Relaxed crystal structures

Hg3Te2S (Imm2), relaxed in HSEsol:
{"group": "Imm2", "cell": {"a": 4.433, "b": 13.336, "c": 6.247}, "sites": [["Hg", "2a", 0, 0, 0], ["Hg", "4d", 0, 0.3472, 0.0421], ["Te", "4d", 0, 0.1659, 0.2733], ["S", "2b", 0, 0.5, 0.282]]}

HgZn4Te5 (I-4), relaxed in HSEsol:
{"group": "I-4", "cell": {"a": 9.713, "c": 6.15}, "sites": [["Hg", "2a", 0, 0, 0], ["Zn", "8g", 0.1966, 0.4004, -0.0002], ["Te", "2c", 0, 0.5, 0.25], ["Te", "8g", 0.2083, 0.8947, 0.2645]]}

Au2S (Pn-3m), relaxed in HSEsol:
{"group": "Pn-3m", "origin": 1, "cell": {"a": 5.246}, "sites": [["S", "2a", 0, 0, 0], ["Au", "4b", 0.25, 0.25, 0.25]]}

Au6TeS2 (P42/nnm), relaxed in HSEsol:
{"group": "P4_2/nnm", "origin": 1, "cell": {"a": 5.411, "c": 16.578}, "sites": [["Te", "2a", 0, 0, 0], ["S", "4g", 0, 0, 0.3238], ["Au", "8m", 0.2634, 0.2634, 0.0923], ["Au", "4f", 0.75, 0.75, 0.75]]}

Au20Te3S7 (P1), relaxed in HSEsol:
{"group": "P1", "cell": {"a": 8.06, "b": 7.548, "c": 16.214, "alpha": 74.44, "beta": 91.42, "gamma": 122.51}, "sites": [["Te", "1a", 0.056, 0, 0], ["Te", "1a", 0.5506, 0.1879, 0.2151], ["Te", "1a", 0.3355, 0.8093, 0.7865], ["S", "1a", 0.2386, 0.5734, 0.0997], ["S", "1a", 0.9281, 0.7623, 0.3144], ["S", "1a", 0.2545, 0.4098, 0.3837], ["S", "1a", 0.3947, 0.9711, 0.5264], ["S", "1a", 0.7186, 0.6159, 0.5973], ["S", "1a", 0.024, 0.1971, 0.6697], ["S", "1a", 0.7436, 0.3838, 0.8848], ["Au", "1a", 0.3849, 0.8621, 0.1562], ["Au", "1a", 0.3636, 0.3669, 0.1578], ["Au", "1a", 0.9159, 0.4191, 0.1551], ["Au", "1a", 0.0916, 0.0843, 0.3502], ["Au", "1a", 0.1054, 0.6004, 0.3432], ["Au", "1a", 0.5912, 0.5684, 0.3544], ["Au", "1a", 0.5579, 0.2963, 0.5601], ["Au", "1a", 0.5404, 0.7776, 0.5746], ["Au", "1a", 0.0583, 0.8144, 0.5583], ["Au", "1a", 0.1736, 0.4793, 0.7296], ["Au", "1a", 0.1396, -0.0209, 0.7294], ["Au", "1a", 0.6917, 0.0406, 0.7094], ["Au", "1a", 0.8882, 0.6738, 0.9408], ["Au", "1a", 0.9296, 0.2381, 0.9284], ["Au", "1a", 0.4194, 0.1712, 0.9485], ["Au", "1a", 0.9936, 0.8756, 0.1651], ["Au", "1a", 0.4655, 0.0704, 0.3786], ["Au", "1a", 0.1522, 0.3082, 0.5281], ["Au", "1a", 0.7398, 0.5019, 0.7403], ["Au", "1a", 0.2801, 0.6907, 0.951]]}

Au20Te3S7 (P2), relaxed in HSEsol:
{"group": "P2", "cell": {"a": 12.834, "b": 4.579, "c": 12.842, "beta": 89.97}, "sites": [["Te", "1a", 0, 0.376, 0], ["Te", "2e", 0.2024, 0.3754, 0.4007], ["S", "2e", 0.4005, 0.2451, 0.8009], ["S", "1d", 0.5, 0.7169, 0.5], ["S", "2e", 0.2982, 0.7189, 0.1008], ["S", "2e", 0.9017, 0.7276, 0.3005], ["Au", "2e", 0.1525, 0.0193, 0.0506], ["Au", "2e", 0.9493, 0.0183, 0.1521], ["Au", "2e", 0.3525, 0.0105, 0.451], ["Au", "2e", 0.0482, 0.0256, 0.3495], ["Au", "2e", 0.1496, 0.0169, 0.5521], ["Au", "2e", 0.2512, 0.0197, 0.2475], ["Au", "2e", 0.5499, -0.025, 0.85], ["Au", "2e", 0.2503, -0.0193, 0.75], ["Au", "2e", 0.3497, -0.0252, 0.9497], ["Au", "2e", 0.4501, -0.0191, 0.6503]]}

Au20Te3S7 (P1), relaxed in HSEsol:
{"group": "P1", "cell": {"a": 7.859, "b": 7.505, "c": 16.018, "alpha": 75.93, "beta": 89.31, "gamma": 121.8}, "sites": [["Te", "1a", 0.045, 0, 0], ["Te", "1a", 0.3374, 0.59, 0.0662], ["Te", "1a", 0.7397, 0.3869, 0.8581], ["S", "1a", 0.6353, 0.1997, 0.187], ["S", "1a", 0.765, 0.7691, 0.3042], ["S", "1a", 0.0767, 0.3996, 0.3862], ["S", "1a", 0.3658, -0.0131, 0.4738], ["S", "1a", 0.6772, 0.6148, 0.5579], ["S", "1a", 0.0945, 0.1992, 0.677], ["S", "1a", 0.4096, 0.8343, 0.754], ["Au", "1a", 0.4943, 0.9054, 0.1323], ["Au", "1a", 0.5378, 0.4131, 0.1026], ["Au", "1a", 0.9734, 0.3456, 0.1449], ["Au", "1a", -0.0797, 0.0842, 0.3457], ["Au", "1a", -0.096, 0.5701, 0.3568], ["Au", "1a", 0.4211, 0.6011, 0.3405], ["Au", "1a", 0.5186, 0.3008, 0.5155], ["Au", "1a", 0.5042, 0.7846, 0.5224], ["Au", "1a", 0.0191, 0.813, 0.5038], ["Au", "1a", 0.2538, 0.516, 0.7162], ["Au", "1a", 0.2673, 0.0311, 0.7089], ["Au", "1a", 0.7523, 0.0058, 0.7207], ["Au", "1a", 0.8696, 0.6871, 0.9326], ["Au", "1a", 0.9999, 0.2822, 0.893], ["Au", "1a", 0.4165, 0.1145, 0.9729], ["Au", "1a", 0.868, 0.8833, 0.1553], ["Au", "1a", 0.5036, 0.0936, 0.3307], ["Au", "1a", 0.0951, 0.3017, 0.5306], ["Au", "1a", 0.6773, 0.5029, 0.7048], ["Au", "1a", 0.3444, 0.7223, 0.9039]]}
